Relaxed structures: AgZnGaS3

In AgZnGaS3, every Ga atom was replaced by Al or In. Each began in the structure of AgZnGaS3, and the atoms and the lattice relaxed within its symmetry.

AgZnGaS3 (Cm), relaxed in rev-vdW-DF2 (VASP):
{"group": "Cm", "cell": {"a": 12.948, "b": 3.815, "c": 5.664, "beta": 115.8}, "sites": [["Ag", "2a", 0.0004, 0, 0.0026], ["Ga", "2a", 0.1637, 0.5, 0.6674], ["S", "2a", 0.1767, 0, 0.4372], ["S", "2a", 0.32, 0.5, 0.0694], ["S", "2a", 0.4985, 0, 0.7053], ["Zn", "2a", 0.333, 0, 0.3188]]}

AgZnGaS3 (Cm), relaxed in vdW-DF3-opt1 (Quantum ESPRESSO):
{"group": "Cm", "cell": {"a": 12.862, "b": 3.792, "c": 5.622, "beta": 115.76}, "sites": [["Ag", "2a", 0.4997, 0.5, 0.9973], ["Ga", "2a", 0.3362, 0, 0.3327], ["S", "2a", 0.0019, 0.5, 0.2943], ["S", "2a", 0.1795, 0, 0.9295], ["S", "2a", 0.3234, 0.5, 0.5644], ["Zn", "2a", 0.1671, 0.5, 0.6812]]}

AgZnGaS3 (Cm), relaxed in optB88-vdW (SIESTA):
{"group": "Cm", "cell": {"a": 13.127, "b": 3.865, "c": 5.752, "beta": 115.88}, "sites": [["Ag", "2a", 0.4999, 0.5, 0.0005], ["Ga", "2a", 0.1637, 0.5, 0.6677], ["S", "2a", 0.1766, 0, 0.4364], ["S", "2a", 0.3205, 0.5, 0.0705], ["S", "2a", 0.4985, 0, 0.7059], ["Zn", "2a", 0.3331, 0, 0.3196]]}

AgZnAlS3 (Cm), relaxed in PBEsol (our DFT code):
{"group": "Cm", "cell": {"a": 12.794, "b": 3.779, "c": 5.572, "beta": 115.77}, "sites": [["Ag", "2a", 0.0003, 0, 0.0019], ["Al", "2a", 0.1637, 0.5, 0.6659], ["S", "2a", 0.1766, 0, 0.4399], ["S", "2a", 0.3194, 0.5, 0.0679], ["S", "2a", 0.4994, 0, 0.706], ["Zn", "2a", 0.333, 0, 0.319]]}

AgZnAlS3 (Cm), relaxed in r2SCAN (our DFT code):
{"group": "Cm", "cell": {"a": 12.908, "b": 3.787, "c": 5.644, "beta": 115.87}, "sites": [["Ag", "2a", 0.0001, 0, 0.9967], ["Al", "2a", 0.3359, 0, 0.3339], ["S", "2a", 0.1836, 0, 0.9337], ["S", "2a", 0.3215, 0.5, 0.5538], ["S", "2a", 0.4997, 0, 0.3003], ["Zn", "2a", 0.167, 0.5, 0.6809]]}

AgZnAlS3 (Cm), relaxed in rev-vdW-DF2 (VASP):
{"group": "Cm", "cell": {"a": 12.912, "b": 3.797, "c": 5.643, "beta": 115.86}, "sites": [["Ag", "2a", 0.0002, 0, 0.0032], ["Al", "2a", 0.1637, 0.5, 0.6657], ["S", "2a", 0.0001, 0.5, 0.7035], ["S", "2a", 0.1774, 0, 0.4437], ["S", "2a", 0.3177, 0.5, 0.0655], ["Zn", "2a", 0.3332, 0, 0.319]]}

AgZnAlS3 (Cm), relaxed in vdW-DF3-opt1 (Quantum ESPRESSO):
{"group": "Cm", "cell": {"a": 12.837, "b": 3.78, "c": 5.604, "beta": 115.83}, "sites": [["Ag", "2a", 0.0001, 0, 0.0031], ["Al", "2a", 0.1638, 0.5, 0.6655], ["S", "2a", 0.1773, 0, 0.4418], ["S", "2a", 0.3183, 0.5, 0.067], ["S", "2a", 0.4997, 0, 0.7042], ["Zn", "2a", 0.3331, 0, 0.319]]}

AgZnInS3 (Cm), relaxed in PBEsol (our DFT code):
{"group": "Cm", "cell": {"a": 13.181, "b": 3.94, "c": 5.681, "beta": 115.47}, "sites": [["Ag", "2a", 0.4954, 0.5, 0.9911], ["In", "2a", 0.1649, 0.5, 0.666], ["S", "2a", 0.1746, 0, 0.4053], ["S", "2a", 0.3298, 0.5, 0.0961], ["S", "2a", 0.4912, 0, 0.7168], ["Zn", "2a", 0.3364, 0, 0.3254]]}

AgZnInS3 (Cm), relaxed in rev-vdW-DF2 (VASP):
{"group": "Cm", "cell": {"a": 13.328, "b": 3.973, "c": 5.753, "beta": 115.55}, "sites": [["Ag", "2a", 0.0049, 0, 0.0083], ["In", "2a", 0.3352, 0, 0.3342], ["S", "2a", 0.0084, 0.5, 0.285], ["S", "2a", 0.1712, 0, 0.905], ["S", "2a", 0.3246, 0.5, 0.5923], ["Zn", "2a", 0.1634, 0.5, 0.6746]]}

AgZnInS3 (Cm), relaxed in vdW-DF3-opt1 (Quantum ESPRESSO):
{"group": "Cm", "cell": {"a": 13.234, "b": 3.946, "c": 5.709, "beta": 115.53}, "sites": [["Ag", "2a", 0.4952, 0.5, 0.9922], ["In", "2a", 0.1649, 0.5, 0.6657], ["S", "2a", 0.1753, 0, 0.4064], ["S", "2a", 0.3291, 0.5, 0.0958], ["S", "2a", 0.4913, 0, 0.7153], ["Zn", "2a", 0.3365, 0, 0.3252]]}

AgZnInS3 (Cm), relaxed in optB88-vdW (SIESTA):
{"group": "Cm", "cell": {"a": 13.488, "b": 4.024, "c": 5.832, "beta": 115.57}, "sites": [["Ag", "2a", 0.4946, 0.5, 0.9993], ["In", "2a", 0.1649, 0.5, 0.6638], ["S", "2a", 0.1752, 0, 0.9428], ["S", "2a", 0.329, 0.5, 0.5623], ["S", "2a", 0.492, 0, 0.2684], ["Zn", "2a", 0.3366, 0, 0.3473]]}

AgZnAlS3 (Cm), held on the lattice of AgZnGaS3, relaxed in HSE06 (our DFT code):
{"group": "Cm", "cell": {"a": 12.993, "b": 3.82, "c": 5.689, "beta": 115.88}, "sites": [["Ag", "2a", 0.0001, 0, 0.0006], ["Al", "2a", 0.1643, 0.5, 0.6673], ["S", "2a", 0.001, 0.5, 0.6996], ["S", "2a", 0.1781, 0, 0.4491], ["S", "2a", 0.316, 0.5, 0.0651], ["Zn", "2a", 0.3328, 0, 0.3189]]}

AgZnAlS3 (Cm), held on the lattice of AgZnGaS3, relaxed in PBEsol (our DFT code):
{"group": "Cm", "cell": {"a": 12.816, "b": 3.788, "c": 5.591, "beta": 115.72}, "sites": [["Ag", "2a", 0.4996, 0.5, 0.9984], ["Al", "2a", 0.3362, 0, 0.3337], ["S", "2a", 0.0007, 0.5, 0.2943], ["S", "2a", 0.1807, 0, 0.9322], ["S", "2a", 0.3236, 0.5, 0.5599], ["Zn", "2a", 0.1669, 0.5, 0.681]]}

AgZnAlS3 (Cm), held on the lattice of AgZnGaS3, relaxed in r2SCAN (our DFT code):
{"group": "Cm", "cell": {"a": 12.931, "b": 3.799, "c": 5.664, "beta": 115.83}, "sites": [["Ag", "2a", 0.5, 0.5, 0.9973], ["Al", "2a", 0.3358, 0, 0.3335], ["S", "2a", 0.1837, 0, 0.9337], ["S", "2a", 0.3216, 0.5, 0.5532], ["S", "2a", 0.4997, 0, 0.3007], ["Zn", "2a", 0.1669, 0.5, 0.681]]}

AgZnAlS3 (Cm), held on the lattice of AgZnGaS3, relaxed in rev-vdW-DF2 (VASP):
{"group": "Cm", "cell": {"a": 12.947, "b": 3.815, "c": 5.665, "beta": 115.8}, "sites": [["Ag", "2a", 0.0004, 0, 0.0025], ["Al", "2a", 0.1639, 0.5, 0.6661], ["S", "2a", 0.0001, 0.5, 0.7031], ["S", "2a", 0.1773, 0, 0.4444], ["S", "2a", 0.3175, 0.5, 0.0656], ["Zn", "2a", 0.3332, 0, 0.3189]]}

AgZnAlS3 (Cm), held on the lattice of AgZnGaS3, relaxed in vdW-DF3-opt1 (Quantum ESPRESSO):
{"group": "Cm", "cell": {"a": 12.861, "b": 3.792, "c": 5.622, "beta": 115.76}, "sites": [["Ag", "2a", 0.0003, 0, 0.0027], ["Al", "2a", 0.1639, 0.5, 0.6659], ["S", "2a", 0.1772, 0, 0.4422], ["S", "2a", 0.3181, 0.5, 0.0669], ["S", "2a", 0.4996, 0, 0.7038], ["Zn", "2a", 0.3332, 0, 0.319]]}
